Relaxed surfaces of GaRh3S6 (P21)

Miller indices refer to the conventional cell with roughly a = 6.2 Å, b = 8.5 Å, c = 6.0 Å, beta = 90.2°. A slab's termination, or an adsorbate's site, needn't be the most stable one. Unless it was free, the lattice is the bulk crystal's, which may come from another functional.

A (010) slab (4 Ga, 12 Rh and 24 S atoms), relaxed in r2SCAN with the first 20 atoms held:
40
Lattice="6.0537 0 0 -0.031 6.2141 0 0 0 29.8995" pbc="T T F"
S 3.887 2.435 11.473
S 5.156 5.531 11.56
Rh 3.039 0.194 11.903
Rh -0.015 3.322 11.881
S 1.25 1.579 12.767
S 1.805 4.646 12.796
Rh 3.025 2.892 13.661
Ga 6.003 6.028 13.851
S 3.813 0.676 14.124
S 5.192 3.715 14.097
S 2.135 3.779 15.775
S 0.866 0.683 15.863
Rh 6.038 2.892 16.184
Rh 2.984 6.02 16.205
S 4.218 1.569 17.099
S 4.773 4.635 17.07
Rh 2.998 3.322 17.964
Ga 0.02 0.186 18.154
S 0.831 2.499 18.399
S 2.21 5.538 18.427
S 0.896 0.662 7.232
S 2.103 3.779 7.252
Rh 0.092 2.788 7.756
Rh 2.864 5.917 7.778
S 4.786 4.553 8.422
S 4.174 1.529 8.464
Ga 5.985 0.132 9.422
Rh 3.004 3.31 9.419
S 0.871 2.447 9.862
S 2.163 5.504 9.881
S 3.898 2.405 20.043
S 5.115 5.476 20.081
Rh 3.014 0.173 20.519
Rh 6.033 3.297 20.495
S 1.226 1.516 21.444
S 1.836 4.597 21.456
Rh 3.107 2.808 22.137
Ga 5.779 5.941 22.241
S 5.219 3.698 22.733
S 3.791 0.685 22.813

A (101) slab (6 Ga, 18 Rh and 36 S atoms), relaxed in r2SCAN:
60
Lattice="8.605 0 0 0 8.697 0 0 0 27.6458" pbc="T T F"
S 4.421 8.225 7.217
S 1.674 8.351 7.451
Rh 3.33 1.543 7.706
Rh 2.998 6.544 7.812
S 2.626 4.059 8.057
S 5.463 2.272 8.191
S 8.455 1.893 9.287
S 7.325 7.462 9.269
Rh 5.243 8.625 9.392
Ga 5.335 4.146 9.476
S 4.344 6.536 9.642
Rh 0.857 8.526 9.613
Ga 1.055 3.943 9.697
S 3.006 0.839 9.804
S 1.305 6.274 10.538
S 7.389 4.381 10.552
S 5.627 0.971 11.484
Rh 7.712 2.159 11.542
S 4.22 3.961 11.478
Rh 7.711 6.517 11.468
Rh 3.41 6.194 11.749
S 8.568 0.02 11.816
Rh 3.399 1.842 11.837
S 1.297 3.003 11.893
S 5.633 6.42 12.661
S 3.07 8.323 12.725
S 0.01 6.068 13.575
S 7.276 3.023 13.703
Rh 5.179 4.287 13.669
Ga 5.347 8.587 13.687
S 2.973 5.221 13.943
Rh 0.876 3.957 13.976
Ga 1.045 8.355 13.959
S 4.313 2.176 14.071
S 7.372 8.619 14.921
S 1.331 1.825 14.985
S 5.6 5.241 15.752
Rh 7.702 6.402 15.809
S 4.266 8.225 15.83
Rh 7.713 2.05 15.896
Rh 3.409 6.085 16.104
Rh 3.409 1.728 16.178
S 8.523 4.283 16.168
S 1.324 7.274 16.161
S 5.607 1.97 17.108
S 3.086 3.863 17.094
S 7.309 7.405 17.842
Ga 5.357 4.301 17.949
S 0.041 1.708 18.004
Rh 5.16 8.415 18.033
Ga 1.032 4.099 18.17
Rh 0.941 8.316 18.254
S 3.023 0.782 18.377
S 4.152 6.351 18.359
S 1.16 5.972 19.455
S 6.929 4.185 19.589
Rh 7.3 1.701 19.834
Rh 7.632 6.701 19.94
S 5.977 8.59 20.195
S 0.119 0.019 20.429

A (121) slab (8 Ga, 24 Rh and 48 S atoms), relaxed in r2SCAN with the first 32 atoms held:
80
Lattice="8.697 0 0 -0.2264 12.2018 0 0 0 26.3215" pbc="T T F"
S 4.344 1.342 10.946
S 6.867 3.143 10.898
S 6.292 8.94 11.2
S 2.051 10.829 11.195
Rh 4.185 9.802 11.563
Ga -0.119 9.938 11.695
Rh 2.214 0.93 11.839
Rh 6.539 0.919 11.819
Rh 0.276 3.501 11.761
Ga 4.58 3.633 11.898
Rh 2.384 6.807 12.031
Rh 6.71 6.826 12.042
S 4.58 5.932 12.449
S 0.254 7.655 12.437
S 8.67 1.321 12.67
S 2.411 3.128 12.786
S 5.441 11.303 13.051
S 7.717 4.981 13.271
S 3.258 8.603 13.369
S 5.666 2.248 13.623
S 2.632 0.077 13.948
S -0.118 10.477 13.997
S 6.513 7.762 14.245
S 2.056 5.873 14.25
Rh -0.05 6.735 14.613
Ga 4.343 6.872 14.745
Rh 4.738 0.435 14.811
Ga 0.345 0.566 14.949
Rh 2.078 10.055 14.869
Rh 6.449 10.065 14.889
Rh 6.846 3.74 15.082
Rh 2.474 3.76 15.093
S 7.783 11.04 7.255
S 2.921 2.085 7.413
S 5.674 8.173 7.686
S 8.597 4.317 7.845
S 2.529 6.049 7.755
S 1.128 11.379 7.8
S 6.547 1.827 7.975
Rh 8.541 0.707 8.608
Ga 4.492 1.03 8.644
Rh 2.119 3.895 8.837
Ga 0.335 6.405 8.804
Rh 6.521 3.97 8.886
Rh 4.55 6.616 8.873
Rh 6.688 9.787 8.98
Rh 2.147 9.833 9.081
S 4.421 10.823 9.133
S 0.118 8.754 9.311
S 4.268 4.345 9.573
S 6.708 6.165 9.762
S 1.186 2.114 10.029
S 3.277 8.028 10.199
S 7.436 11.691 10.283
S 1.273 5.269 10.616
S 0.35 2.863 15.417
S 4.707 4.554 15.463
S 4.21 10.466 15.665
S 6.858 0.075 15.798
S 1.203 8.201 16.029
S 3.514 1.886 16.365
S 7.795 5.527 16.426
S 1.172 11.342 16.664
S 4.35 7.499 17.039
S 6.913 9.26 17.104
S 6.567 2.792 17.395
S 2.314 4.744 17.428
Ga 0.233 3.553 17.638
Rh 4.468 3.714 17.587
Rh 6.561 6.93 17.723
Rh 2.168 7.091 17.804
Rh 0.425 9.392 17.78
Ga 4.329 9.944 17.9
Rh 2.604 0.593 17.971
Rh 6.967 0.671 17.978
S 0.457 1.381 18.568
S 4.596 12.133 18.634
S -0.046 7.317 18.801
S 5.746 5.17 18.872
S 2.48 9.13 19.023

A (111) slab (6 Ga, 18 Rh and 36 S atoms), relaxed in r2SCAN with the first 22 atoms held:
60
Lattice="8.697 0 0 4.2353 9.631 0 0 0 26.3877" pbc="T T F"
S 9.901 7.785 11.035
S 9.903 4.62 11.488
Rh 6.846 0.032 11.946
Rh 2.474 0.054 11.95
S 6.867 5.829 12.031
S 4.715 0.965 12.062
S 7.719 2.159 12.646
S 4.344 4.135 12.647
S 4.58 8.965 12.62
Rh 8.973 6.442 12.736
Ga 4.58 6.61 12.825
Rh 2.214 4.027 13.625
Rh 6.539 4.011 13.609
S 2.278 1.639 13.743
S 7.717 8.324 13.7
S 11.108 6.412 13.827
S 8.67 4.661 14.289
S 10.753 9.48 14.346
Rh 4.412 0.781 14.418
Ga 8.805 0.953 14.5
S 5.666 5.842 14.899
S 5.668 2.677 15.353
S 0.517 0.434 7.409
S 11.198 7.559 8.066
S 4.722 0.924 8.233
Rh 7.158 1.783 8.257
Rh 2.25 1.965 8.281
S 9.017 3.09 8.284
S 3.317 4.056 8.708
S 8.555 6.093 8.748
Ga 9.028 8.4 8.878
Rh 4.418 8.443 9.056
S 6.49 3.551 9.811
Rh 10.787 5.928 9.758
Rh 6.511 5.978 9.839
S 6.643 8.347 9.918
S 7.832 0.569 9.962
S 4.237 6.55 10.415
S 2.108 1.84 10.524
Rh 8.691 2.769 10.605
Ga 4.312 3.041 10.57
Rh 6.855 7.717 15.8
S 2.592 3.884 15.949
Rh 11.236 7.697 15.864
S 4.724 8.575 15.953
S 3.51 0.248 16.446
S 9.115 6.965 16.486
S 8.788 2.136 16.554
Rh 4.693 4.508 16.616
Ga 8.876 4.611 16.558
Rh 2.332 1.924 17.328
Rh 6.59 2.069 17.355
S 3.51 6.329 17.637
S 6.86 4.331 17.732
S 10.966 9.302 17.819
S 6.61 7.25 18.139
S 4.383 2.703 18.192
Rh 4.679 8.368 18.2
Ga 8.627 8.595 18.169
S 1.723 0.535 19.022
